Relaxed structures from a DFT study of CF3C(O)2CHC(CF3)O adsorbed on Cu(111)

They can include metastable forms and reference structures, such as a clean host or a free molecule. Learned potentials proposed many of the starting structures, and made any amorphous part.

A slab (C5Cu100F6HO3), relaxed in rev-vdW-DF2 with the first 50 atoms held:
115
Lattice="12.7551 0 0 -6.3776 11.0463 0 0 0 25" pbc="T T F"
Cu 1.275 0.736 6
Cu 3.826 0.736 6
Cu 6.378 0.736 6
Cu 8.929 0.736 6
Cu 11.48 0.736 6
Cu 0 2.946 6
Cu 2.551 2.946 6
Cu 5.102 2.946 6
Cu 7.653 2.946 6
Cu 10.204 2.946 6
Cu -1.276 5.155 6
Cu 1.275 5.155 6
Cu 3.826 5.155 6
Cu 6.378 5.155 6
Cu 8.929 5.155 6
Cu -2.551 7.364 6
Cu 0 7.364 6
Cu 2.551 7.364 6
Cu 5.102 7.364 6
Cu 7.653 7.364 6
Cu -3.827 9.573 6
Cu -1.276 9.573 6
Cu 1.275 9.573 6
Cu 3.826 9.573 6
Cu 6.378 9.573 6
Cu 0 0 8.083
Cu 2.551 0 8.083
Cu 5.102 0 8.083
Cu 7.653 0 8.083
Cu 10.204 0 8.083
Cu -1.276 2.209 8.083
Cu 1.276 2.209 8.083
Cu 3.826 2.209 8.083
Cu 6.378 2.209 8.083
Cu 8.929 2.209 8.083
Cu -2.551 4.418 8.083
Cu 0 4.418 8.083
Cu 2.551 4.418 8.083
Cu 5.102 4.418 8.083
Cu 7.653 4.418 8.083
Cu -3.827 6.628 8.083
Cu -1.276 6.628 8.083
Cu 1.275 6.628 8.083
Cu 3.826 6.628 8.083
Cu 6.378 6.628 8.083
Cu -5.102 8.837 8.083
Cu -2.551 8.837 8.083
Cu 0 8.837 8.083
Cu 2.551 8.837 8.083
Cu 5.102 8.837 8.083
Cu 2.543 1.467 10.147
Cu 5.095 1.469 10.149
Cu 7.65 1.466 10.143
Cu 3.823 3.687 10.145
Cu 6.371 3.683 10.142
Cu 0.012 5.89 10.148
Cu 5.093 5.903 10.133
Cu 1.28 8.109 10.138
Cu 3.827 8.11 10.139
Cu 6.372 8.103 10.139
Cu -5.109 10.299 10.137
Cu -2.556 10.305 10.147
Cu -0.004 10.305 10.144
Cu 2.557 10.319 10.141
Cu 5.096 10.316 10.139
Cu -0.004 1.477 10.155
Cu 10.204 1.513 10.198
Cu -1.28 3.694 10.187
Cu 1.271 3.688 10.163
Cu 8.933 3.677 10.167
Cu -2.552 5.885 10.178
Cu 2.543 5.892 10.167
Cu 7.658 5.885 10.155
Cu -3.815 8.083 10.178
Cu -1.292 8.082 10.176
Cu 1.284 0.693 12.202
Cu 3.821 0.722 12.215
Cu 6.356 0.721 12.212
Cu 8.909 0.732 12.211
Cu 11.453 0.707 12.213
Cu 0.002 2.815 12.203
Cu 2.587 2.915 12.18
Cu 5.082 2.934 12.217
Cu 7.574 2.898 12.18
Cu 8.791 5.141 12.206
Cu -1.219 5.228 12.172
Cu 3.842 5.157 12.211
Cu 6.314 5.153 12.188
Cu 0.061 7.44 12.183
Cu 2.575 7.402 12.209
Cu 5.083 7.377 12.209
Cu 7.59 7.382 12.196
Cu -3.842 9.572 12.206
Cu -1.286 9.586 12.2
Cu 1.281 9.601 12.208
Cu 3.818 9.582 12.208
Cu 6.357 9.575 12.208
Cu 10.175 2.937 12.345
Cu 1.379 5.217 12.257
Cu -2.626 7.387 12.312
O 0.134 4.253 13.587
O 9.602 4.272 13.808
O -1.927 6.269 13.798
C -2.46 5.232 14.587
C -0.191 4.196 14.896
F 8.219 6.444 14.912
F 1.206 2.331 15.346
C -1.362 4.596 15.415
F 2.064 4.322 15.605
C 9.252 5.855 15.57
C 0.915 3.605 15.743
F -2.931 6.8 16.347
F 8.724 4.914 16.383
H -1.528 4.468 16.483
F 0.61 3.561 17.054

A slab (C5Cu100F6HO3), relaxed in rev-vdW-DF2 with the first 50 atoms held:
115
Lattice="12.7551 0 0 -6.3776 11.0463 0 0 0 25" pbc="T T F"
Cu 1.275 0.736 6
Cu 3.826 0.736 6
Cu 6.378 0.736 6
Cu 8.929 0.736 6
Cu 11.48 0.736 6
Cu 0 2.946 6
Cu 2.551 2.946 6
Cu 5.102 2.946 6
Cu 7.653 2.946 6
Cu 10.204 2.946 6
Cu -1.276 5.155 6
Cu 1.275 5.155 6
Cu 3.826 5.155 6
Cu 6.378 5.155 6
Cu 8.929 5.155 6
Cu -2.551 7.364 6
Cu 0 7.364 6
Cu 2.551 7.364 6
Cu 5.102 7.364 6
Cu 7.653 7.364 6
Cu -3.827 9.573 6
Cu -1.276 9.573 6
Cu 1.275 9.573 6
Cu 3.826 9.573 6
Cu 6.378 9.573 6
Cu 0 0 8.083
Cu 2.551 0 8.083
Cu 5.102 0 8.083
Cu 7.653 0 8.083
Cu 10.204 0 8.083
Cu -1.276 2.209 8.083
Cu 1.276 2.209 8.083
Cu 3.826 2.209 8.083
Cu 6.378 2.209 8.083
Cu 8.929 2.209 8.083
Cu -2.551 4.418 8.083
Cu 0 4.418 8.083
Cu 2.551 4.418 8.083
Cu 5.102 4.418 8.083
Cu 7.653 4.418 8.083
Cu -3.827 6.628 8.083
Cu -1.276 6.628 8.083
Cu 1.275 6.628 8.083
Cu 3.826 6.628 8.083
Cu 6.378 6.628 8.083
Cu -5.102 8.837 8.083
Cu -2.551 8.837 8.083
Cu 0 8.837 8.083
Cu 2.551 8.837 8.083
Cu 5.102 8.837 8.083
Cu 0.002 1.484 10.146
Cu 2.553 1.475 10.135
Cu 5.096 1.464 10.136
Cu 7.644 1.463 10.14
Cu 6.382 3.673 10.13
Cu 8.928 3.686 10.147
Cu -2.544 5.896 10.143
Cu -1.293 8.1 10.14
Cu -5.099 10.314 10.141
Cu -2.563 10.299 10.141
Cu -0.017 10.302 10.14
Cu 2.535 10.318 10.137
Cu 5.101 10.319 10.138
Cu 10.2 1.477 10.15
Cu -1.275 3.686 10.15
Cu 1.282 3.698 10.164
Cu 3.836 3.709 10.186
Cu 0.021 5.892 10.167
Cu 2.578 5.884 10.207
Cu 5.096 5.899 10.186
Cu 7.647 5.899 10.167
Cu -3.864 8.082 10.198
Cu 1.277 8.096 10.151
Cu 3.826 8.105 10.154
Cu 6.382 8.102 10.162
Cu 3.812 0.713 12.206
Cu 6.37 0.72 12.209
Cu 1.277 0.755 12.209
Cu 8.922 0.752 12.215
Cu 11.476 0.776 12.211
Cu 5.101 2.849 12.187
Cu -0.004 2.95 12.214
Cu 2.542 2.913 12.193
Cu 7.685 2.899 12.187
Cu 10.215 2.951 12.215
Cu 6.466 5.064 12.155
Cu 8.97 5.144 12.19
Cu -1.274 5.161 12.219
Cu -2.578 7.367 12.22
Cu -0.054 7.387 12.19
Cu 2.502 7.472 12.208
Cu 5.052 7.512 12.183
Cu -3.841 9.582 12.214
Cu -1.3 9.573 12.211
Cu 1.243 9.61 12.202
Cu 3.8 9.665 12.182
Cu 6.38 9.67 12.18
Cu 1.245 5.13 12.265
Cu 3.879 5.092 12.356
Cu 7.629 7.367 12.364
O 2.72 6.149 13.706
O 5.405 5.002 13.79
O 6.106 7.24 13.813
C 5.636 6.138 14.578
F 7.92 5.411 14.947
C 3.145 6.502 14.935
F 1.353 8.019 15.303
C 4.415 6.531 15.38
C 6.775 5.769 15.586
C 1.988 6.923 15.823
F 1.055 5.94 15.9
F 6.412 4.733 16.37
F 7.076 6.814 16.39
H 4.584 6.884 16.396
F 2.364 7.236 17.077

A slab (C5Cu100F6HO3), relaxed in rev-vdW-DF2 with the first 50 atoms held:
115
Lattice="12.7551 0 0 -6.3776 11.0463 0 0 0 25" pbc="T T F"
Cu 1.275 0.736 6
Cu 3.826 0.736 6
Cu 6.378 0.736 6
Cu 8.929 0.736 6
Cu 11.48 0.736 6
Cu 0 2.946 6
Cu 2.551 2.946 6
Cu 5.102 2.946 6
Cu 7.653 2.946 6
Cu 10.204 2.946 6
Cu -1.276 5.155 6
Cu 1.275 5.155 6
Cu 3.826 5.155 6
Cu 6.378 5.155 6
Cu 8.929 5.155 6
Cu -2.551 7.364 6
Cu 0 7.364 6
Cu 2.551 7.364 6
Cu 5.102 7.364 6
Cu 7.653 7.364 6
Cu -3.827 9.573 6
Cu -1.276 9.573 6
Cu 1.275 9.573 6
Cu 3.826 9.573 6
Cu 6.378 9.573 6
Cu 0 0 8.083
Cu 2.551 0 8.083
Cu 5.102 0 8.083
Cu 7.653 0 8.083
Cu 10.204 0 8.083
Cu -1.276 2.209 8.083
Cu 1.276 2.209 8.083
Cu 3.826 2.209 8.083
Cu 6.378 2.209 8.083
Cu 8.929 2.209 8.083
Cu -2.551 4.418 8.083
Cu 0 4.418 8.083
Cu 2.551 4.418 8.083
Cu 5.102 4.418 8.083
Cu 7.653 4.418 8.083
Cu -3.827 6.628 8.083
Cu -1.276 6.628 8.083
Cu 1.275 6.628 8.083
Cu 3.826 6.628 8.083
Cu 6.378 6.628 8.083
Cu -5.102 8.837 8.083
Cu -2.551 8.837 8.083
Cu 0 8.837 8.083
Cu 2.551 8.837 8.083
Cu 5.102 8.837 8.083
Cu 0.001 1.465 10.147
Cu 2.555 1.46 10.134
Cu 5.104 1.481 10.139
Cu 7.644 1.485 10.145
Cu 10.205 1.468 10.147
Cu 1.279 3.674 10.146
Cu 8.928 3.676 10.146
Cu -2.55 5.892 10.144
Cu -0.002 5.896 10.144
Cu -1.276 8.113 10.133
Cu 3.812 8.1 10.147
Cu -2.55 10.313 10.137
Cu -0.004 10.32 10.141
Cu 2.544 10.319 10.141
Cu -1.273 3.677 10.15
Cu 3.825 3.686 10.153
Cu 6.373 3.725 10.199
Cu 2.554 5.897 10.164
Cu 5.104 5.905 10.187
Cu 7.646 5.886 10.168
Cu -3.837 8.094 10.156
Cu 1.28 8.101 10.167
Cu 6.378 8.093 10.178
Cu -5.118 10.295 10.176
Cu 5.116 10.287 10.18
Cu 1.284 0.736 12.204
Cu 3.837 0.739 12.206
Cu 6.375 0.744 12.211
Cu 11.484 0.747 12.204
Cu 8.914 0.765 12.212
Cu -0.003 2.928 12.214
Cu 2.534 2.898 12.196
Cu 5.121 2.918 12.214
Cu 7.661 2.946 12.216
Cu 10.217 2.931 12.216
Cu 3.811 5.023 12.2
Cu -1.264 5.141 12.218
Cu 1.231 5.121 12.175
Cu 8.998 5.109 12.186
Cu -2.499 7.362 12.192
Cu -0.027 7.366 12.207
Cu 5.038 7.441 12.173
Cu 7.781 7.353 12.21
Cu -3.772 9.591 12.19
Cu -1.266 9.586 12.208
Cu 1.242 9.609 12.215
Cu 3.758 9.649 12.189
Cu 2.442 7.419 12.257
Cu 6.452 9.594 12.31
Cu 6.393 5.15 12.352
O 3.695 6.453 13.588
O 6.955 6.501 13.807
O 5.735 8.501 13.801
C 6.268 7.462 14.59
C 4.009 6.413 14.899
F -4.407 8.671 14.909
F 2.627 4.54 15.362
C 5.171 6.831 15.421
F 1.746 6.524 15.588
C 7.316 8.083 15.569
C 2.902 5.822 15.745
F 6.748 9.028 16.349
F 7.846 7.14 16.379
H 5.329 6.726 16.493
F 3.195 5.799 17.058

A slab (C5Cu100F6HO3), relaxed in rev-vdW-DF2 with the first 50 atoms held:
115
Lattice="12.7551 0 0 -6.3776 11.0463 0 0 0 25" pbc="T T F"
Cu 1.275 0.736 6
Cu 3.826 0.736 6
Cu 6.378 0.736 6
Cu 8.929 0.736 6
Cu 11.48 0.736 6
Cu 0 2.946 6
Cu 2.551 2.946 6
Cu 5.102 2.946 6
Cu 7.653 2.946 6
Cu 10.204 2.946 6
Cu -1.276 5.155 6
Cu 1.275 5.155 6
Cu 3.826 5.155 6
Cu 6.378 5.155 6
Cu 8.929 5.155 6
Cu -2.551 7.364 6
Cu 0 7.364 6
Cu 2.551 7.364 6
Cu 5.102 7.364 6
Cu 7.653 7.364 6
Cu -3.827 9.573 6
Cu -1.276 9.573 6
Cu 1.275 9.573 6
Cu 3.826 9.573 6
Cu 6.378 9.573 6
Cu 0 0 8.083
Cu 2.551 0 8.083
Cu 5.102 0 8.083
Cu 7.653 0 8.083
Cu 10.204 0 8.083
Cu -1.276 2.209 8.083
Cu 1.276 2.209 8.083
Cu 3.826 2.209 8.083
Cu 6.378 2.209 8.083
Cu 8.929 2.209 8.083
Cu -2.551 4.418 8.083
Cu 0 4.418 8.083
Cu 2.551 4.418 8.083
Cu 5.102 4.418 8.083
Cu 7.653 4.418 8.083
Cu -3.827 6.628 8.083
Cu -1.276 6.628 8.083
Cu 1.275 6.628 8.083
Cu 3.826 6.628 8.083
Cu 6.378 6.628 8.083
Cu -5.102 8.837 8.083
Cu -2.551 8.837 8.083
Cu 0 8.837 8.083
Cu 2.551 8.837 8.083
Cu 5.102 8.837 8.083
Cu -0.01 1.477 10.135
Cu 5.107 1.469 10.135
Cu 7.663 1.486 10.13
Cu 10.193 1.489 10.138
Cu -1.282 3.694 10.138
Cu 6.382 3.686 10.135
Cu 8.931 3.699 10.14
Cu 0.004 5.878 10.147
Cu 5.096 5.881 10.145
Cu 7.656 5.895 10.139
Cu 1.275 8.098 10.149
Cu 3.821 8.096 10.149
Cu 6.373 8.094 10.14
Cu 2.548 10.317 10.14
Cu 5.091 10.316 10.14
Cu 2.543 1.465 10.174
Cu 1.3 3.654 10.197
Cu 3.81 3.657 10.185
Cu -2.554 5.923 10.176
Cu 2.55 5.882 10.15
Cu -3.819 8.133 10.211
Cu -1.281 8.099 10.162
Cu -5.1 10.297 10.169
Cu -2.563 10.312 10.185
Cu -0.005 10.305 10.153
Cu 8.923 0.746 12.211
Cu 11.394 0.742 12.188
Cu 1.111 0.774 12.163
Cu 3.948 0.78 12.173
Cu 6.449 0.766 12.181
Cu -0.055 2.973 12.198
Cu 5.171 2.993 12.187
Cu 7.674 2.965 12.205
Cu 10.186 2.963 12.21
Cu 1.282 5.133 12.223
Cu 3.817 5.14 12.212
Cu -1.282 5.16 12.218
Cu 6.377 5.16 12.208
Cu 8.917 5.158 12.215
Cu 0.033 7.331 12.188
Cu 2.548 7.346 12.214
Cu 5.068 7.333 12.212
Cu 7.605 7.335 12.191
Cu 6.265 9.517 12.179
Cu -1.169 9.61 12.194
Cu 1.308 9.567 12.204
Cu 3.794 9.562 12.212
Cu -2.564 7.32 12.288
Cu -3.966 9.601 12.331
Cu 2.538 2.91 12.379
O -2.459 9.052 13.64
O 3.238 1.512 13.838
O -4.756 10.86 13.781
C 2.511 0.548 14.579
C -2.358 9.561 14.889
F 0.777 2.187 14.998
F -0.194 8.647 15.254
C -2.933 10.686 15.353
C 1.642 1.338 15.613
F -1.917 7.431 15.82
C -1.461 8.71 15.767
F 0.91 0.499 16.377
F 2.415 2.081 16.437
H -2.706 10.974 16.379
F -1.361 9.167 17.029
